Relaxed structures: Pbcn W2C(010) on P42/n Ag4SiO4(110)

2 cells of W2C(010) on 1 of Ag4SiO4(110), with [100] along [001]; the film is strained by +0.7% and −0.6% in the plane and +0.1% along its normal. The learned potential PET-MAD placed the film on the substrate, for up to three pairs of terminations. DFT then relaxed up to 6 Å on each side of the interface, with the rest of the substrate held and the rest of the film rigid, and the same atoms of each slab alone.

The interface (40 Ag, 16 C, 40 O, 10 Si and 32 W atoms), relaxed in r2SCAN+rVV10:
138
Lattice="4.6761 0 0 0 10.4597 0 0 0 50.4" pbc="T T F"
Ag 0.223 3.985 6.955
Ag 2.113 9.217 6.968
O 0.814 0.499 7.398
O 1.519 5.728 7.399
Ag 2.043 2.108 7.795
Ag 0.295 7.337 7.803
O 3.142 3.825 8.208
O 3.869 9.053 8.217
Si 2.308 5.139 8.703
Si 0.028 10.371 8.704
O 3.748 1.11 9.269
O 3.263 6.339 9.27
Ag 0.154 2.885 9.917
Ag 2.18 8.113 9.924
O 1.359 4.657 9.961
O 0.978 9.89 9.961
Ag 2.569 1.056 11.014
Ag 4.448 6.287 11.013
Ag 2.533 4.095 11.691
Ag 4.481 9.325 11.691
O 1.411 0.54 12.725
O 0.927 5.77 12.725
Ag 0.195 2.27 12.827
Ag 2.143 7.5 12.827
O 3.75 3.993 13.422
O 3.265 9.223 13.422
Si 2.338 0 13.961
Si 0 5.23 13.961
O 3.265 1.236 14.501
O 3.75 6.466 14.501
Ag 2.143 2.96 15.096
Ag 0.195 8.19 15.096
O 0.927 4.69 15.198
O 1.411 9.92 15.198
Ag 4.481 1.135 16.232
Ag 2.533 6.364 16.232
Ag 4.481 4.095 16.921
Ag 2.533 9.325 16.921
O 0.927 0.54 17.955
O 1.411 5.77 17.955
Ag 2.143 2.27 18.057
Ag 0.195 7.5 18.057
O 3.265 3.993 18.652
O 3.75 9.223 18.652
Si 0 0 19.191
Si 2.338 5.23 19.191
O 3.75 1.236 19.731
O 3.265 6.466 19.731
Ag 0.195 2.96 20.326
Ag 2.143 8.19 20.326
O 1.411 4.69 20.428
O 0.927 9.92 20.428
Ag 2.533 1.135 21.461
Ag 4.481 6.364 21.461
Ag 2.533 4.095 22.151
Ag 4.481 9.325 22.151
O 1.411 0.54 23.185
O 0.927 5.77 23.185
Ag 0.195 2.27 23.286
Ag 2.143 7.5 23.286
O 3.75 3.993 23.881
O 3.265 9.223 23.881
Si 2.338 0 24.421
Si 0 5.23 24.421
O 3.265 1.236 24.961
O 3.75 6.466 24.961
Ag 2.143 2.96 25.556
Ag 0.195 8.19 25.556
O 0.927 4.69 25.658
O 1.411 9.92 25.658
Ag 0.132 1.258 26.598
Ag 2.498 6.267 26.707
Ag 2.629 9.448 27.357
Ag 4.63 3.893 27.538
Ag 2.41 1.925 28.025
Ag 0.49 7.575 28.321
O 1.354 5.638 28.545
O 4.039 9.286 28.956
O 3.199 3.964 29.255
O 4.163 1.524 29.451
O 1.644 10.458 29.542
Si 2.514 5.362 29.648
Si 0.045 0.055 29.745
O 3.472 6.651 29.756
Ag 2.439 8.607 30.609
Ag 1.675 2.045 30.651
Ag 3.994 3.227 31.224
O 1.989 5.176 31.274
Ag 0.279 7.109 31.304
O 4.433 10.283 31.452
C 2.161 7.767 32.688
W 3.161 0.716 32.849
C 1.994 2.368 32.772
W 1.079 4.197 32.914
W 3.123 5.958 32.898
W 1.051 9.457 32.874
W 3.298 3.296 34.235
C 4.429 5.079 34.252
W 0.934 6.827 34.282
C 4.421 10.306 34.297
W 0.93 1.565 34.417
W 3.26 8.567 34.384
W 3.221 0.73 35.807
C 4.406 2.482 35.85
W 0.953 4.208 35.794
W 3.243 5.943 35.796
C 4.455 7.677 35.841
W 0.961 9.418 35.808
W 3.283 8.571 37.344
W 0.899 1.584 37.35
W 3.287 3.361 37.36
C 2.095 5.077 37.367
W 0.905 6.796 37.35
C 2.093 10.307 37.372
C 2.094 2.463 38.841
C 2.094 7.693 38.841
W 3.297 0.729 38.863
W 0.889 4.196 38.862
W 3.297 5.959 38.863
W 0.889 9.426 38.862
W 0.952 1.585 40.378
W 3.235 3.343 40.376
C 4.431 5.08 40.387
W 0.952 6.815 40.378
W 3.235 8.573 40.376
C 4.431 10.31 40.387
W 3.248 0.737 41.898
C 4.43 2.463 41.906
W 0.938 4.184 41.895
W 3.248 5.967 41.898
C 4.43 7.693 41.906
W 0.938 9.414 41.895
W 1.113 1.556 43.249
W 3.07 3.366 43.248
W 1.113 6.786 43.249
W 3.07 8.596 43.248
C 2.093 5.077 43.528
C 2.093 10.307 43.528

The strained slab of Pbcn W2C(010) alone (16 C and 32 W atoms), relaxed in r2SCAN+rVV10:
48
Lattice="4.6761 0 0 0 10.4597 0 0 0 24" pbc="T T F"
C 2.054 2.498 6.548
C 2.054 7.728 6.548
W 2.99 0.757 6.807
W 1.119 4.24 6.807
W 2.99 5.987 6.807
W 1.119 9.47 6.807
C 4.392 5.114 8.139
C 4.392 10.344 8.139
W 0.943 1.581 8.25
W 3.166 3.417 8.248
W 0.943 6.811 8.25
W 3.166 8.646 8.248
W 3.194 0.776 9.702
C 4.392 2.499 9.705
W 0.914 4.221 9.702
W 3.194 6.006 9.702
C 4.392 7.729 9.705
W 0.914 9.451 9.702
W 0.859 1.615 11.245
W 3.249 3.384 11.246
W 0.859 6.845 11.245
W 3.249 8.614 11.246
C 2.054 5.114 11.262
C 2.054 10.344 11.262
C 2.054 2.499 12.734
C 2.054 7.729 12.734
W 3.258 0.765 12.756
W 0.85 4.232 12.755
W 3.258 5.995 12.756
W 0.85 9.462 12.755
W 0.913 1.621 14.271
W 3.195 3.379 14.27
C 4.392 5.116 14.28
W 0.913 6.851 14.271
W 3.195 8.609 14.27
C 4.392 10.346 14.28
W 3.209 0.773 15.792
C 4.391 2.499 15.8
W 0.899 4.221 15.788
W 3.209 6.003 15.792
C 4.391 7.729 15.8
W 0.899 9.45 15.788
W 1.073 1.592 17.142
W 3.03 3.402 17.142
W 1.073 6.822 17.142
W 3.03 8.632 17.142
C 2.053 5.113 17.422
C 2.053 10.343 17.422

The interface (40 Ag, 16 C, 40 O, 10 Si and 32 W atoms), relaxed in r2SCAN+rVV10:
138
Lattice="4.6761 0 0 0 10.4597 0 0 0 50.4" pbc="T T F"
Ag 0.223 3.985 6.97
Ag 2.113 9.217 6.982
O 0.814 0.499 7.413
O 1.519 5.728 7.414
Ag 2.043 2.108 7.81
Ag 0.295 7.337 7.818
O 3.142 3.825 8.223
O 3.869 9.053 8.232
Si 2.308 5.139 8.718
Si 0.028 10.371 8.719
O 3.748 1.11 9.284
O 3.263 6.339 9.285
Ag 0.154 2.885 9.931
Ag 2.18 8.113 9.938
O 1.359 4.657 9.975
O 0.978 9.89 9.975
Ag 2.569 1.056 11.029
Ag 4.448 6.287 11.027
Ag 2.533 4.095 11.706
Ag 4.481 9.325 11.706
O 1.411 0.54 12.74
O 0.927 5.77 12.74
Ag 0.195 2.27 12.841
Ag 2.143 7.5 12.841
O 3.75 3.993 13.436
O 3.265 9.223 13.436
Si 2.338 0 13.976
Si 0 5.23 13.976
O 3.265 1.236 14.516
O 3.75 6.466 14.516
Ag 2.143 2.96 15.111
Ag 0.195 8.19 15.111
O 0.927 4.69 15.213
O 1.411 9.92 15.213
Ag 4.481 1.135 16.246
Ag 2.533 6.364 16.246
Ag 4.481 4.095 16.936
Ag 2.533 9.325 16.936
O 0.927 0.54 17.97
O 1.411 5.77 17.97
Ag 2.143 2.27 18.071
Ag 0.195 7.5 18.071
O 3.265 3.993 18.666
O 3.75 9.223 18.666
Si 0 0 19.206
Si 2.338 5.23 19.206
O 3.75 1.236 19.746
O 3.265 6.466 19.746
Ag 0.195 2.96 20.341
Ag 2.143 8.19 20.341
O 1.411 4.69 20.442
O 0.927 9.92 20.442
Ag 2.533 1.135 21.476
Ag 4.481 6.364 21.476
Ag 2.533 4.095 22.166
Ag 4.481 9.325 22.166
O 1.411 0.54 23.199
O 0.927 5.77 23.199
Ag 0.195 2.27 23.301
Ag 2.143 7.5 23.301
O 3.75 3.993 23.896
O 3.265 9.223 23.896
Si 2.338 0 24.436
Si 0 5.23 24.436
O 3.265 1.236 24.976
O 3.75 6.466 24.976
Ag 2.143 2.96 25.57
Ag 0.195 8.19 25.57
O 0.927 4.69 25.672
O 1.411 9.92 25.672
Ag 0.133 1.286 26.564
Ag 2.883 5.884 26.845
Ag 2.557 8.684 27.082
Ag 0.054 3.887 27.729
Ag 2.298 2.091 28.241
O 4.361 8.82 28.353
Ag 0.631 6.949 28.455
O 4.428 1.083 28.78
O 2.132 5.536 28.826
O 1.962 10.096 28.843
Si 0.376 10.096 29.113
O 3.518 3.531 29.647
Ag 2.788 8.2 30.11
Si 2.622 4.757 30.183
Ag 2.619 0.633 30.737
O 0.131 9.81 30.738
Ag 0.353 2.209 31.086
O 1.274 4.419 31.054
Ag 0.543 7.394 31.24
O 3.494 5.694 31.268
C 3.701 3.341 32.738
W 0.313 4.878 32.746
C 3.751 8.569 32.743
W 0.326 10.216 32.715
W 2.655 6.931 32.876
W 2.549 1.766 33.066
C 3.881 0.707 34.197
W 0.354 2.502 34.234
C 3.881 5.94 34.206
W 0.425 7.68 34.166
W 2.572 9.48 34.215
W 2.589 4.26 34.308
W 2.716 1.564 35.821
C 1.478 3.309 35.812
W 0.277 5.066 35.796
W 2.709 6.798 35.776
C 1.482 8.551 35.778
W 0.256 10.283 35.802
C 1.472 0.693 37.265
W 0.29 2.45 37.292
W 2.694 4.217 37.279
C 1.485 5.946 37.263
W 0.277 7.679 37.266
W 2.695 9.428 37.265
W 2.615 1.575 38.824
C 3.822 3.314 38.828
W 0.356 5.051 38.827
W 2.615 6.805 38.824
C 3.822 8.544 38.828
W 0.356 10.28 38.827
C 3.823 0.697 40.305
W 0.355 2.451 40.298
W 2.611 4.175 40.297
C 3.823 5.927 40.305
W 0.355 7.681 40.298
W 2.611 9.405 40.297
W 2.744 1.597 41.895
C 1.483 3.311 41.885
W 0.221 5.025 41.898
W 2.744 6.827 41.895
C 1.483 8.541 41.885
W 0.221 10.255 41.898
W 0.239 2.275 43.118
W 2.721 4.35 43.12
W 0.239 7.505 43.118
W 2.721 9.58 43.12
C 1.486 0.701 43.456
C 1.486 5.931 43.456

The strained slab of Pbcn W2C(010) alone (16 C and 32 W atoms), relaxed in r2SCAN+rVV10:
48
Lattice="4.6761 0 0 0 10.4597 0 0 0 24" pbc="T T F"
C 3.842 3.356 6.602
C 3.842 8.585 6.602
W 2.592 1.775 6.933
W 0.416 4.936 6.934
W 2.592 7.005 6.933
W 0.416 10.166 6.934
C 3.842 0.741 8.137
W 0.418 2.465 8.141
W 2.59 4.246 8.141
C 3.842 5.971 8.136
W 0.418 7.695 8.141
W 2.59 9.476 8.141
C 1.504 3.356 9.716
C 1.504 8.586 9.716
W 2.739 1.591 9.755
W 0.269 5.121 9.755
W 2.739 6.82 9.755
W 0.269 10.351 9.755
C 1.504 0.741 11.216
W 0.305 2.494 11.231
W 2.703 4.218 11.23
C 1.504 5.971 11.216
W 0.305 7.724 11.231
W 2.703 9.447 11.23
W 2.634 1.618 12.774
C 3.842 3.357 12.778
W 0.376 5.093 12.776
W 2.634 6.848 12.774
C 3.842 8.586 12.778
W 0.376 10.323 12.776
W 0.375 2.493 14.247
W 2.631 4.218 14.246
W 0.375 7.723 14.247
W 2.631 9.447 14.246
C 3.843 0.74 14.255
C 3.843 5.97 14.255
W 2.764 1.639 15.844
C 1.503 3.353 15.834
W 0.241 5.068 15.848
W 2.764 6.869 15.844
C 1.503 8.583 15.834
W 0.241 10.297 15.848
W 0.259 2.317 17.068
W 2.74 4.392 17.07
W 0.259 7.547 17.068
W 2.74 9.622 17.07
C 1.506 0.744 17.406
C 1.506 5.973 17.406
